Relaxed structures: Ag3VTe4

The amount of Bi in Ag3VTe4 was varied, by putting it in place of one Te atom in cells of 32, 16 and 8 atoms. In each cell the atoms and the lattice relaxed.

Ag3VTe4 (P-43m), relaxed in AM05 (Quantum ESPRESSO):
{"group": "P-43m", "cell": {"a": 6.343}, "sites": [["Ag", "3c", 0, 0.5, 0.5], ["Te", "4e", 0.2625, 0.2625, 0.7375], ["V", "1b", 0.5, 0.5, 0.5]]}

Bi substituting for Te in Ag3VTe4 (P-43m), 6.25% Bi, relaxed in r2SCAN (our DFT code):
{"group": "R3m", "cell": {"a": 18.101, "c": 11.138}, "sites": [["Ag", "9b", 0.083, 0.166, 0.1677], ["Ag", "9b", 0.1676, 0.0838, 0.8363], ["Ag", "18c", 0.0003, 0.2506, 0.4993], ["Bi", "3a", 0, 0, 0.7559], ["Te", "9b", 0.0005, 0.5003, 0.7658], ["Te", "9b", 0.0882, 0.1764, 0.4117], ["Te", "9b", 0.1579, 0.079, 0.08], ["Te", "18c", 0.0892, 0.4126, 0.4106], ["V", "3a", 0, 0, 0.0011], ["V", "9b", 0.0003, 0.5002, 0.9997]]}

Bi substituting for Te in Ag3VTe4 (P-43m), 6.25% Bi, relaxed in PBEsol (our DFT code):
{"group": "R3m", "cell": {"a": 17.724, "c": 10.895}, "sites": [["Ag", "9b", 0.0829, 0.1659, 0.1682], ["Ag", "9b", 0.1673, 0.0837, 0.8361], ["Ag", "18c", 0.0002, 0.2506, 0.4993], ["Bi", "3a", 0, 0, 0.7471], ["Te", "9b", 0.0008, 0.5004, 0.7607], ["Te", "9b", 0.0864, 0.1729, 0.4141], ["Te", "9b", 0.161, 0.0805, 0.0818], ["Te", "18c", 0.0876, 0.4143, 0.4124], ["V", "3a", 0, 0, 0.0002], ["V", "9b", 0.0005, 0.5002, 0.9999]]}

Bi substituting for Te in Ag3VTe4 (P-43m), 6.25% Bi, relaxed in r2SCAN+SOC (our DFT code):
{"group": "R3m", "cell": {"a": 18.077, "c": 11.149}, "sites": [["Ag", "9b", 0.0832, 0.1663, 0.1679], ["Ag", "9b", 0.1684, 0.0842, 0.8372], ["Ag", "18c", 0.0005, 0.2508, 0.4994], ["Bi", "3a", 0, 0, 0.7553], ["Te", "9b", 0.0004, 0.5002, 0.7653], ["Te", "9b", 0.0881, 0.1761, 0.4115], ["Te", "9b", 0.1582, 0.0791, 0.0801], ["Te", "18c", 0.0889, 0.4129, 0.4103], ["V", "3a", 0, 0, 0.0021], ["V", "9b", 0.0002, 0.5001, 0.9993]]}

Bi substituting for Te in Ag3VTe4 (P-43m), 12.5% Bi, relaxed in r2SCAN (our DFT code):
{"group": "R3m", "cell": {"a": 8.982, "c": 22.58}, "sites": [["Ag", "9b", 0.1679, 0.3358, 0.8328], ["Ag", "9b", 0.1695, 0.339, 0.3314], ["Bi", "3a", 0, 0, 0.3709], ["Te", "3a", 0, 0, 0.866], ["Te", "9b", 0.0151, 0.5075, 0.8778], ["Te", "9b", 0.0175, 0.5088, 0.379], ["V", "3a", 0, 0, 0.2492], ["V", "3a", 0, 0, 0.7511]]}

Bi substituting for Te in Ag3VTe4 (P-43m), 12.5% Bi, relaxed in PBEsol (our DFT code):
{"group": "R3m", "cell": {"a": 8.781, "c": 22.115}, "sites": [["Ag", "9b", 0.168, 0.336, 0.8326], ["Ag", "9b", 0.1695, 0.3391, 0.3312], ["Bi", "3a", 0, 0, 0.3749], ["Te", "3a", 0, 0, 0.8685], ["Te", "9b", 0.0079, 0.504, 0.8768], ["Te", "9b", 0.0101, 0.505, 0.3781], ["V", "3a", 0, 0, 0.2494], ["V", "3a", 0, 0, 0.751]]}

Bi substituting for Te in Ag3VTe4 (P-43m), 12.5% Bi, relaxed in r2SCAN+SOC (our DFT code):
{"group": "R3m", "cell": {"a": 8.98, "c": 22.586}, "sites": [["Ag", "9b", 0.1678, 0.3356, 0.8329], ["Ag", "9b", 0.1704, 0.3407, 0.3312], ["Bi", "3a", 0, 0, 0.3711], ["Te", "3a", 0, 0, 0.8662], ["Te", "9b", 0.0147, 0.5074, 0.8778], ["Te", "9b", 0.0167, 0.5084, 0.3791], ["V", "3a", 0, 0, 0.2488], ["V", "3a", 0, 0, 0.7512]]}

Bi substituting for Te in Ag3VTe4 (P-43m), 12.5% Bi, relaxed in HSE06 (VASP):
{"group": "R3m", "cell": {"a": 9.119, "c": 22.788}, "sites": [["Ag", "9b", 0.1675, 0.335, 0.8333], ["Ag", "9b", 0.1703, 0.3405, 0.3314], ["Bi", "3a", 0, 0, 0.3669], ["Te", "3a", 0, 0, 0.8633], ["Te", "9b", 0.0235, 0.5118, 0.8787], ["Te", "9b", 0.0266, 0.5133, 0.38], ["V", "3a", 0, 0, 0.2486], ["V", "3a", 0, 0, 0.751]]}

Bi substituting for Te in Ag3VTe4 (P-43m), 25% Bi, relaxed in r2SCAN (our DFT code):
{"group": "R3m", "cell": {"a": 8.826, "c": 11.593}, "sites": [["Ag", "9b", 0.0107, 0.5053, 0.9936], ["Bi", "3a", 0, 0, 0.7373], ["Te", "9b", 0.1716, 0.3432, 0.0934], ["V", "3a", 0, 0, 0.5017]]}

Bi substituting for Te in Ag3VTe4 (P-43m), 25% Bi, relaxed in PBEsol (our DFT code):
{"group": "R3m", "cell": {"a": 8.495, "c": 11.542}, "sites": [["Ag", "9b", 0.0154, 0.5077, 0.9915], ["Bi", "3a", 0, 0, 0.7425], ["Te", "9b", 0.0037, 0.5019, 0.76], ["V", "3a", 0, 0, 0.503]]}

Bi substituting for Te in Ag3VTe4 (P-43m), 25% Bi, relaxed in AM05 (Quantum ESPRESSO):
{"group": "R3m", "cell": {"a": 8.63, "c": 11.578}, "sites": [["Ag", "9b", 0.0123, 0.5061, 0.9925], ["Bi", "3a", 0, 0, 0.74], ["Te", "9b", 0.1679, 0.3357, 0.0933], ["V", "3a", 0, 0, 0.5025]]}

Bi substituting for Te in Ag3VTe4 (P-43m), 25% Bi, relaxed in r2SCAN+SOC (our DFT code):
{"group": "R3m", "cell": {"a": 8.825, "c": 11.629}, "sites": [["Ag", "9b", 0.0126, 0.5063, 0.9932], ["Bi", "3a", 0, 0, 0.7374], ["Te", "9b", 0.1714, 0.3428, 0.0939], ["V", "3a", 0, 0, 0.5012]]}

Bi substituting for Te in Ag3VTe4 (P-43m), 25% Bi, relaxed in HSE06 (VASP):
{"group": "R3m", "cell": {"a": 8.88, "c": 11.83}, "sites": [["Ag", "9b", 0.0149, 0.5075, 0.993], ["Bi", "3a", 0, 0, 0.7282], ["Te", "9b", 0.1742, 0.3484, 0.0971], ["V", "3a", 0, 0, 0.5013]]}
